Relaxed crystal structures

YCo9Si4 (I4/mcm), relaxed in r2SCAN:
{"group": "I4/mcm", "cell": {"a": 7.645, "c": 11.541}, "sites": [["Y", "4a", 0, 0, 0.25], ["Co", "4d", 0, 0.5, 0], ["Co", "16k", 0.0685, 0.196, 0], ["Co", "16l", 0.1297, 0.6297, 0.3194], ["Si", "16l", 0.1672, 0.6672, 0.1247]]}

YNi9Si4 (I4/mcm), relaxed in r2SCAN:
{"group": "I4/mcm", "cell": {"a": 7.72, "c": 11.278}, "sites": [["Y", "4a", 0, 0, 0.25], ["Ni", "4d", 0, 0.5, 0], ["Ni", "16k", 0.0691, 0.2027, 0], ["Ni", "16l", 0.1316, 0.6316, 0.3152], ["Si", "16l", 0.1703, 0.6703, 0.1181]]}

LaNi9Si4 (I4/mcm), relaxed in r2SCAN:
{"group": "I4/mcm", "cell": {"a": 7.802, "c": 11.341}, "sites": [["La", "4a", 0, 0, 0.25], ["Ni", "4d", 0, 0.5, 0], ["Ni", "16k", 0.0682, 0.2053, 0], ["Ni", "16l", 0.1293, 0.6293, 0.3155], ["Si", "16l", 0.1711, 0.6711, 0.1165]]}

CeNi9Si4 (I4/mcm), relaxed in r2SCAN:
{"group": "I4/mcm", "cell": {"a": 7.761, "c": 11.295}, "sites": [["Ce", "4a", 0, 0, 0.25], ["Ni", "4d", 0, 0.5, 0], ["Ni", "16k", 0.0688, 0.2041, 0], ["Ni", "16l", 0.1308, 0.6308, 0.3148], ["Si", "16l", 0.1709, 0.6709, 0.1169]]}

ThNi9Si4 (I4/mcm), relaxed in r2SCAN:
{"group": "I4/mcm", "cell": {"a": 7.778, "c": 11.304}, "sites": [["Th", "4a", 0, 0, 0.25], ["Ni", "4d", 0, 0.5, 0], ["Ni", "16k", 0.0685, 0.2047, 0], ["Ni", "16l", 0.1315, 0.6315, 0.3143], ["Si", "16l", 0.1706, 0.6706, 0.1161]]}

ThNi8BeSi4 (I4/mcm), relaxed in r2SCAN:
{"group": "I4/mcm", "cell": {"a": 7.705, "c": 11.288}, "sites": [["Th", "4a", 0, 0, 0.25], ["Be", "4d", 0, 0.5, 0], ["Ni", "16k", 0.0571, 0.2149, 0], ["Ni", "16l", 0.1243, 0.6243, 0.3167], ["Si", "16l", 0.1764, 0.6764, 0.1161]]}

ThNi4Be5Si4 (I4/mcm), relaxed in r2SCAN:
{"group": "I4/mcm", "cell": {"a": 7.651, "c": 10.971}, "sites": [["Th", "4a", 0, 0, 0.25], ["Be", "4d", 0, 0.5, 0], ["Be", "16k", 0.0661, 0.2001, 0], ["Si", "16l", 0.1309, 0.6309, 0.3286], ["Ni", "16l", 0.1662, 0.6662, 0.1173]]}

ThNi8Si5 (I4/mcm), relaxed in r2SCAN:
{"group": "I4/mcm", "cell": {"a": 7.813, "c": 11.306}, "sites": [["Th", "4a", 0, 0, 0.25], ["Si", "4d", 0, 0.5, 0], ["Ni", "16k", 0.0544, 0.2148, 0], ["Ni", "16l", 0.122, 0.622, 0.316], ["Si", "16l", 0.1843, 0.6843, 0.119]]}

YNi8BeSi4 (I4/mcm), relaxed in r2SCAN:
{"group": "I4/mcm", "cell": {"a": 7.642, "c": 11.255}, "sites": [["Y", "4a", 0, 0, 0.25], ["Be", "4d", 0, 0.5, 0], ["Ni", "16k", 0.0569, 0.2127, 0], ["Ni", "16l", 0.124, 0.624, 0.3182], ["Si", "16l", 0.1762, 0.6762, 0.1188]]}

CeCo9Si4 (I4/mcm), relaxed in PBEsol:
{"group": "I4/mcm", "cell": {"a": 7.642, "c": 11.238}, "sites": [["Ce", "4a", 0, 0, 0.25], ["Co", "4d", 0, 0.5, 0], ["Co", "16k", 0.0706, 0.2016, 0], ["Co", "16l", 0.1293, 0.6293, 0.3191], ["Si", "16l", 0.1704, 0.6704, 0.1197]]}

ThNi8BeSi4 (I4/mcm), relaxed in PBEsol:
{"group": "I4/mcm", "cell": {"a": 7.682, "c": 11.262}, "sites": [["Th", "4a", 0, 0, 0.25], ["Be", "4d", 0, 0.5, 0], ["Ni", "16k", 0.0564, 0.2145, 0], ["Ni", "16l", 0.124, 0.624, 0.317], ["Si", "16l", 0.1767, 0.6767, 0.1171]]}

ThCo4Ni4BeSi4 (I4/mcm), relaxed in r2SCAN:
{"group": "I4/mcm", "cell": {"a": 7.626, "c": 11.45}, "sites": [["Th", "4a", 0, 0, 0.25], ["Be", "4d", 0, 0.5, 0], ["Ni", "16k", 0.0595, 0.2128, 0], ["Co", "16l", 0.1242, 0.6242, 0.319], ["Si", "16l", 0.1731, 0.6731, 0.1197]]}

ThNi8Si4B (I4/mcm), relaxed in r2SCAN:
{"group": "I4/mcm", "cell": {"a": 7.623, "c": 11.395}, "sites": [["Th", "4a", 0, 0, 0.25], ["B", "4d", 0, 0.5, 0], ["Ni", "16k", 0.0557, 0.2222, 0], ["Ni", "16l", 0.1264, 0.6264, 0.3145], ["Si", "16l", 0.1745, 0.6745, 0.116]]}

ZrNi8BeSi4 (I4/mcm), relaxed in r2SCAN:
{"group": "I4/mcm", "cell": {"a": 7.578, "c": 11.154}, "sites": [["Zr", "4a", 0, 0, 0.25], ["Be", "4d", 0, 0.5, 0], ["Ni", "16k", 0.0571, 0.2107, 0], ["Ni", "16l", 0.1258, 0.6258, 0.318], ["Si", "16l", 0.1757, 0.6757, 0.12]]}

GdNi8BeSi4 (I4/mcm), relaxed in r2SCAN:
{"group": "I4/mcm", "cell": {"a": 7.656, "c": 11.264}, "sites": [["Gd", "4a", 0, 0, 0.25], ["Be", "4d", 0, 0.5, 0], ["Ni", "16k", 0.0566, 0.2131, 0], ["Ni", "16l", 0.1234, 0.6234, 0.3183], ["Si", "16l", 0.1764, 0.6764, 0.1186]]}
